Relaxed structures: YOI on BiOBr

In the stack, the two sheets are strained by up to about 3% to share a cell.

The stack (Bi10Br10I10O20Y10), relaxed in r2SCAN+rVV10:
60
Lattice="8.7405 0 0 0 8.7405 0 0 0 29.3823" pbc="T T F"
Br 4.37 0 7.007
Br 0.874 1.748 7.007
Br 6.118 3.496 7.007
Br 2.623 5.245 7.007
Br 7.867 6.993 7.007
Bi 6.993 0.874 8.598
Bi 3.497 2.623 8.598
Bi 0 4.371 8.599
Bi 5.244 6.118 8.598
Bi 1.747 7.867 8.598
O 0 0 9.849
O 7.866 2.621 9.848
O 1.75 3.495 9.849
O 4.37 4.371 9.848
O 6.991 5.246 9.848
O 0.876 6.12 9.849
O 2.622 0.874 9.852
O 5.243 1.748 9.85
O 3.496 6.993 9.852
O 6.119 7.867 9.851
Bi 4.371 0.001 11.099
Bi 0.874 1.748 11.102
Bi 6.119 3.496 11.105
Bi 2.623 5.244 11.102
Bi 7.866 6.992 11.103
Br 6.993 0.884 12.694
Br 3.492 2.627 12.702
Br 8.733 4.366 12.659
Br 5.258 6.116 12.692
Br 1.745 7.859 12.705
I 2.056 1.049 16.378
I 5.56 2.795 16.37
I 0.316 4.543 16.42
I 3.796 6.289 16.387
I 7.304 8.026 16.379
Y 4.68 0.169 18.293
Y 8.177 1.918 18.293
Y 2.931 3.667 18.293
Y 6.429 5.414 18.293
Y 1.184 7.162 18.293
O 0.31 0.17 19.385
O 6.427 1.044 19.385
O 3.807 1.918 19.385
O 1.185 2.79 19.39
O 7.301 3.665 19.389
O 4.681 4.54 19.385
O 2.058 5.415 19.391
O 8.176 6.289 19.39
O 5.554 7.161 19.387
O 2.932 8.037 19.388
Y 2.058 1.043 20.48
Y 5.554 2.792 20.48
Y 0.31 4.54 20.48
Y 3.806 6.288 20.48
Y 7.303 8.037 20.48
I 4.68 0.17 22.386
I 8.176 1.918 22.386
I 2.933 3.666 22.386
I 6.428 5.414 22.386
I 1.184 7.163 22.386
